Relaxed structures from a DFT study of Al on C's site next to a vacancy of C in C (Fd-3m)

They can include metastable forms and reference structures, such as a clean host or a free molecule. Learned potentials proposed many of the starting structures, and made any amorphous part.

A periodic cell (AlC254, charge -1, net moment 2 μB), relaxed in r2SCAN:
255
Lattice="-7.1201 7.1201 7.1201 7.1201 -7.1201 7.1201 7.1201 7.1201 -7.1201" pbc="T T T"
C 4.452 6.231 -4.451
C 7.12 3.558 -3.559
C 5.341 5.339 -3.562
C 3.564 7.124 -3.56
C 4.45 4.446 -2.674
C 8.006 4.449 -2.666
C 2.676 6.235 -2.672
C 6.23 6.229 -2.672
C 4.451 8.011 -2.671
C 2.67 9.792 -2.667
C 9.767 2.677 -2.637
C 7.114 1.779 -1.777
C 10.647 1.773 -1.757
C 1.782 3.564 -1.78
C 5.338 3.555 -1.783
C 8.878 3.56 -1.759
C 3.562 5.335 -1.787
C 7.117 5.338 -1.782
C 1.781 7.122 -1.781
C 5.34 7.117 -1.784
C 3.561 8.9 -1.779
C 1.781 10.681 -1.775
C 6.226 0.889 -0.889
C 9.769 0.89 -0.869
C 4.447 2.667 -0.891
C 7.996 2.67 -0.877
C 2.671 4.448 -0.891
C 6.226 4.443 -0.895
C 0.89 6.234 -0.888
C 4.449 6.217 -0.903
C 2.67 8.006 -0.893
C 0.891 9.789 -0.888
C 7.117 0.002 0.002
C 10.675 0.001 0.004
C 1.777 1.781 -0.002
C 5.336 1.778 0.002
C 8.886 1.78 0.013
C -0.002 3.564 0.004
C 3.558 3.557 -0.001
C 7.112 3.557 0.005
C 1.778 5.336 -0.001
C 5.339 5.327 -0.012
C -0.003 7.122 0.002
C 3.559 7.1 -0.021
C 1.779 8.897 0.001
C 0.004 10.681 0.002
C 6.233 -0.887 0.891
C 9.791 -0.888 0.892
C 0.887 0.889 0.886
C 4.447 0.888 0.891
C 8.004 0.893 0.898
C 11.569 0.892 0.89
C 2.668 2.668 0.889
C 6.224 2.669 0.894
C 9.786 2.672 0.895
C 0.887 4.448 0.892
C 4.447 4.446 0.888
C 8.007 4.448 0.893
C -0.894 6.235 0.898
C 2.665 6.222 0.886
C 6.229 6.209 0.87
C 0.886 8.006 0.891
C 4.442 7.978 0.868
C -0.889 9.792 0.891
C 2.689 9.766 0.911
C 0.9 11.564 0.896
C 5.346 7.098 1.748
C 3.522 8.799 1.743
C 7.139 -1.759 1.78
C 10.682 -1.779 1.78
C 1.78 -0.005 1.779
C 5.339 -0.001 1.782
C 8.904 0.007 1.783
C 12.46 0.001 1.778
C -0.002 1.779 1.778
C 3.558 1.778 1.78
C 7.115 1.781 1.785
C 10.68 1.782 1.782
C 1.778 3.557 1.78
C 5.337 3.559 1.781
C 8.898 3.561 1.783
C -0.008 5.335 1.783
C 3.557 5.336 1.778
C 7.118 5.337 1.777
C -1.782 7.124 1.785
C 1.758 7.1 1.78
C 0 8.9 1.782
C -1.779 10.681 1.78
C 1.796 10.667 1.794
C 0.004 12.458 1.779
C 2.689 -2.69 2.694
C 9.793 -2.667 2.669
C 6.261 -2.648 2.664
C 0.891 -0.892 2.671
C 4.453 -0.894 2.675
C 8.022 -0.877 2.67
C -0.891 0.889 2.669
C 2.669 0.887 2.669
C 6.228 0.891 2.673
C 9.793 0.895 2.671
C -2.672 2.671 2.671
C 0.888 2.667 2.669
C 4.448 2.669 2.67
C 8.008 2.672 2.673
C -0.896 4.446 2.671
C 2.666 4.446 2.669
C 6.227 4.451 2.67
C -2.673 6.231 2.673
C 0.876 6.217 2.67
C 4.445 6.226 2.666
C -0.892 8.011 2.673
C 2.647 7.978 2.664
C -2.67 9.791 2.67
C 0.893 9.786 2.675
C -0.889 11.569 2.669
C 7.141 -3.528 3.567
C 1.779 -1.781 3.564
C 5.343 -1.776 3.565
C 8.912 -1.767 3.56
C 0 -0.001 3.558
C 3.561 -0.001 3.561
C 7.122 0.004 3.562
C -1.781 1.78 3.56
C 1.78 1.778 3.558
C 5.339 1.781 3.561
C 8.9 1.783 3.562
C -3.562 3.561 3.562
C -0.005 3.555 3.56
C 3.56 3.559 3.558
C 7.118 3.563 3.562
C -1.784 5.339 3.562
C 1.766 5.327 3.561
C 5.335 5.344 3.556
C -0.006 7.117 3.562
C 3.527 7.098 3.567
C -1.782 8.9 3.561
C 1.775 8.896 3.565
C 3.522 -3.523 3.661
C 9.788 -4.45 4.449
C 0.89 0.889 4.448
C 4.451 0.891 4.45
C -0.892 2.668 4.449
C 2.673 2.669 4.446
C 0.884 4.443 4.448
C 4.449 4.451 4.449
C 6.216 6.247 4.437
C -0.892 9.788 4.45
C 6.266 -4.349 4.488
C 4.442 -2.648 4.483
C 8.03 -2.65 4.451
C 2.67 -0.887 4.454
C 6.231 -0.886 4.453
C 8.01 0.893 4.451
C 6.23 2.672 4.451
C -2.673 4.449 4.453
C 8.007 4.455 4.452
C -0.894 6.229 4.451
C 2.649 6.209 4.451
C -2.673 8.009 4.451
C 0.885 8.008 4.453
C 4.348 7.973 4.488
C 7.099 -5.316 5.32
C 7.123 -1.772 5.345
C 1.781 0.002 5.338
C 5.34 0.005 5.343
C 0.002 1.778 5.336
C 3.564 1.781 5.337
C 7.12 1.782 5.342
C -1.781 3.558 5.341
C 1.784 3.557 5.333
C 5.34 3.563 5.34
C -3.562 5.338 5.345
C -0.003 5.338 5.339
C 3.555 5.337 5.34
C 7.113 5.351 5.335
C -1.784 7.119 5.342
C 1.771 7.116 5.345
C 5.315 7.14 5.32
C -3.564 8.899 5.34
C 5.346 -3.528 5.363
C 3.559 -1.759 5.361
C 4.445 -4.446 6.234
C 8.008 -4.447 6.23
C 2.665 -2.666 6.239
C 0.89 -0.891 6.227
C 4.449 -0.877 6.243
C -0.889 0.888 6.226
C 2.676 0.893 6.226
C 6.23 0.893 6.231
C -2.667 2.666 6.234
C 0.902 2.67 6.218
C 4.452 2.672 6.229
C -4.445 4.444 6.241
C -0.887 4.449 6.227
C 2.671 4.448 6.229
C 6.23 4.455 6.229
C -2.671 6.228 6.233
C 0.885 6.229 6.232
C 4.446 6.231 6.23
C -4.456 8.009 6.229
C 6.229 -2.65 6.251
C 5.335 -5.336 7.117
C 3.557 -3.558 7.125
C 1.778 -1.779 7.124
C 5.339 -1.767 7.133
C 0.003 -0.004 7.112
C 3.562 0.007 7.125
C -1.777 1.776 7.117
C 1.792 1.78 7.108
C 5.341 1.783 7.122
C -3.548 3.547 7.138
C 0.019 3.56 7.1
C 3.562 3.561 7.12
C -5.338 5.337 7.124
C -1.778 5.339 7.121
C 1.783 5.341 7.119
C 5.338 5.342 7.119
C -3.562 7.115 7.122
C 6.227 -4.45 8.01
C 4.447 -2.667 8.015
C 2.671 -0.888 8.013
C 0.91 0.89 7.99
C 4.45 0.895 8.014
C -0.859 2.677 7.988
C 2.673 2.672 8.008
C -2.647 4.43 8.031
C 0.897 4.454 8.006
C 4.451 4.451 8.009
C -4.445 6.219 8.016
C 6.23 6.232 8.006
C 5.337 -3.561 8.902
C 3.558 -1.779 8.903
C 1.782 0.001 8.897
C 0.021 1.773 8.868
C 3.56 1.782 8.901
C -1.68 3.597 8.863
C 1.783 3.562 8.898
C -3.548 5.323 8.914
C -0.854 0.853 9.69
C 2.668 -2.669 9.793
C 0.888 -0.889 9.787
C 2.668 0.892 9.79
C 0.892 2.674 9.786
Al -2.226 2.225 10.235
C 1.777 -1.778 10.68
C -0.021 0.02 10.657
C 3.556 0.001 10.682
C 1.775 1.784 10.676
C 3.56 3.559 10.678
C 2.664 -0.888 11.572
C 0.871 0.903 11.557
C 1.768 0.006 12.455
C 0.886 -0.887 13.347
C -0.904 0.903 13.333
C -0.007 0.006 14.23

A periodic cell (AlC254, charge -2, net moment 1 μB), relaxed in r2SCAN:
255
Lattice="-7.1201 7.1201 7.1201 7.1201 -7.1201 7.1201 7.1201 7.1201 -7.1201" pbc="T T T"
C 4.452 6.231 -4.452
C 9.811 4.422 -4.419
C 8.011 6.227 -4.448
C 7.12 3.558 -3.559
C 5.341 5.339 -3.562
C 8.901 5.336 -3.558
C 3.564 7.124 -3.56
C 10.643 3.575 -3.458
C 4.449 4.446 -2.674
C 8.005 4.449 -2.664
C 2.676 6.235 -2.673
C 6.229 6.229 -2.672
C 4.451 8.011 -2.671
C 2.669 9.792 -2.667
C 9.761 2.684 -2.63
C 3.556 1.778 -1.78
C 7.113 1.779 -1.775
C 10.639 1.765 -1.751
C 1.782 3.564 -1.78
C 5.338 3.555 -1.783
C 8.874 3.557 -1.755
C 3.562 5.335 -1.787
C 7.117 5.338 -1.782
C 1.78 7.122 -1.781
C 5.341 7.118 -1.784
C 3.561 8.9 -1.779
C 1.78 10.682 -1.775
C 6.226 0.889 -0.888
C 9.764 0.893 -0.865
C 0.889 2.672 -0.89
C 4.447 2.667 -0.89
C 7.992 2.671 -0.873
C 11.562 2.671 -0.886
C 2.671 4.448 -0.891
C 6.225 4.443 -0.894
C 9.783 4.454 -0.879
C 0.89 6.233 -0.889
C 4.449 6.218 -0.902
C 2.67 8.006 -0.893
C 0.89 9.79 -0.888
C 2.675 11.563 -0.878
C 7.115 0 0.003
C 10.673 0.001 0.005
C 1.777 1.78 -0.001
C 5.335 1.778 0.003
C 8.882 1.779 0.017
C 12.454 1.784 -0.004
C -0.002 3.564 0.004
C 3.559 3.558 0
C 7.109 3.557 0.008
C 10.676 3.561 0.005
C 1.778 5.337 0
C 5.34 5.327 -0.013
C -0.003 7.122 0.002
C 3.561 7.102 -0.02
C 1.779 8.898 0.001
C 0.003 10.682 0.001
C 1.782 12.456 0.004
C 6.233 -0.889 0.891
C 9.792 -0.888 0.892
C 0.888 0.888 0.886
C 4.447 0.886 0.892
C 8.002 0.893 0.9
C 11.568 0.892 0.89
C 2.668 2.667 0.89
C 6.222 2.67 0.896
C 9.785 2.671 0.896
C 0.887 4.448 0.892
C 4.447 4.448 0.888
C 8.006 4.45 0.894
C -0.894 6.235 0.898
C 2.665 6.223 0.887
C 6.227 6.211 0.87
C 0.885 8.006 0.891
C 4.444 7.981 0.87
C -0.889 9.792 0.891
C 2.69 9.765 0.911
C 0.9 11.563 0.897
C 5.354 7.104 1.748
C 3.518 8.797 1.74
C 7.14 -1.761 1.782
C 10.682 -1.779 1.78
C 1.781 -0.007 1.78
C 5.339 -0.004 1.783
C 8.904 0.007 1.784
C 12.46 0.001 1.778
C -0.001 1.778 1.778
C 3.559 1.777 1.78
C 7.113 1.78 1.787
C 10.68 1.782 1.782
C 1.779 3.558 1.78
C 5.336 3.56 1.782
C 8.897 3.561 1.784
C -0.008 5.335 1.783
C 3.558 5.34 1.78
C 7.118 5.339 1.777
C -1.782 7.124 1.785
C 1.758 7.101 1.782
C 0 8.9 1.782
C -1.779 10.681 1.78
C 1.797 10.666 1.795
C 0.004 12.458 1.779
C 6.262 -2.654 2.655
C 9.794 -2.668 2.668
C 4.453 -0.9 2.675
C 8.022 -0.877 2.669
C -0.89 0.889 2.669
C 2.67 0.886 2.669
C 6.227 0.89 2.673
C 9.793 0.895 2.671
C -2.672 2.67 2.671
C 0.888 2.667 2.668
C 4.449 2.67 2.67
C 8.007 2.672 2.674
C -0.896 4.446 2.671
C 2.667 4.447 2.669
C 6.227 4.454 2.671
C -2.673 6.231 2.673
C 0.876 6.218 2.671
C 4.447 6.235 2.668
C -0.892 8.011 2.673
C 2.648 7.98 2.666
C -2.67 9.791 2.67
C 0.893 9.786 2.675
C -0.889 11.569 2.669
C 7.14 -3.53 3.565
C 5.341 -1.785 3.563
C 8.912 -1.768 3.56
C 0 -0.001 3.558
C 3.561 -0.004 3.56
C 7.121 0.002 3.562
C -1.781 1.779 3.56
C 1.781 1.778 3.557
C 5.339 1.78 3.561
C 8.899 1.783 3.563
C -3.562 3.561 3.562
C -0.005 3.555 3.56
C 3.561 3.56 3.558
C 7.117 3.564 3.562
C -1.784 5.339 3.562
C 1.765 5.327 3.562
C 5.335 5.35 3.556
C -0.006 7.118 3.563
C 3.526 7.104 3.576
C -1.782 8.899 3.561
C 1.775 8.899 3.568
C 8.03 -2.652 4.448
C 0.891 0.889 4.447
C 4.452 0.89 4.449
C -0.892 2.667 4.449
C 2.675 2.67 4.444
C 0.884 4.443 4.447
C 4.449 4.454 4.448
C 2.648 6.211 4.449
C 6.213 6.256 4.435
C -0.893 9.788 4.45
C 6.27 -4.348 4.491
C 4.434 -2.654 4.483
C 2.67 -0.889 4.454
C 6.23 -0.89 4.451
C 8.009 0.892 4.451
C 6.229 2.672 4.451
C -2.672 4.449 4.453
C 8.007 4.457 4.451
C -0.894 6.229 4.451
C -2.673 8.009 4.451
C 0.884 8.008 4.454
C 4.347 7.995 4.485
C 7.098 -5.315 5.32
C 7.122 -1.774 5.344
C 1.782 0 5.337
C 5.34 0.002 5.343
C 0.003 1.779 5.335
C 3.565 1.78 5.335
C 7.12 1.783 5.341
C -1.78 3.558 5.341
C 1.786 3.557 5.331
C 5.34 3.564 5.339
C -3.562 5.338 5.345
C -0.004 5.338 5.339
C 3.555 5.339 5.339
C 7.111 5.355 5.333
C -1.784 7.119 5.342
C 1.769 7.116 5.346
C 5.308 7.148 5.318
C 5.344 -3.531 5.361
C 3.561 -1.761 5.361
C 0.89 -0.891 6.226
C 4.448 -0.877 6.244
C -0.888 0.888 6.226
C 2.678 0.893 6.223
C 6.229 0.892 6.231
C -2.666 2.665 6.235
C 0.906 2.671 6.214
C 4.452 2.672 6.228
C -0.886 4.449 6.226
C 2.672 4.45 6.227
C 6.23 4.457 6.228
C -2.669 6.227 6.233
C 0.885 6.229 6.232
C 4.447 6.234 6.229
C -4.456 8.008 6.229
C 6.214 8.024 6.212
C 6.227 -2.652 6.251
C 1.778 -1.779 7.125
C 5.339 -1.768 7.133
C 0.005 -0.004 7.11
C 3.563 0.007 7.125
C -1.774 1.779 7.117
C 1.796 1.779 7.104
C 5.341 1.783 7.121
C -3.546 3.546 7.139
C 0.024 3.557 7.096
C 3.562 3.561 7.119
C -1.779 5.336 7.122
C 1.783 5.341 7.119
C 5.337 5.343 7.118
C -3.562 7.113 7.123
C 6.227 -4.45 8.01
C 4.447 -2.668 8.015
C 2.671 -0.888 8.013
C 0.914 0.893 7.986
C 4.45 0.895 8.014
C -0.851 2.684 7.982
C 2.675 2.671 8.006
C -2.64 4.422 8.033
C 0.899 4.454 8.005
C 4.452 4.451 8.009
C -4.444 6.215 8.018
C 6.23 6.232 8.006
C 5.337 -3.561 8.902
C 3.558 -1.779 8.903
C 1.783 0.001 8.895
C 0.027 1.766 8.861
C 3.561 1.782 8.901
C -1.679 3.575 8.866
C 1.783 3.562 8.897
C -3.546 5.314 8.916
C -0.855 0.875 9.688
C 2.668 -2.669 9.794
C 0.887 -0.886 9.789
C 2.668 0.892 9.79
C 0.893 2.671 9.783
Al -2.226 2.225 10.236
C -0.023 0.028 10.65
C 1.777 -1.777 10.679
C 3.556 0.001 10.682
C 1.775 1.784 10.676
C 3.56 3.559 10.678
C 2.664 -0.888 11.572
C 0.87 0.904 11.556
C 2.668 2.67 11.569
C 1.768 0.007 12.454
C 0.885 -0.886 13.347
C -0.008 0.007 14.229
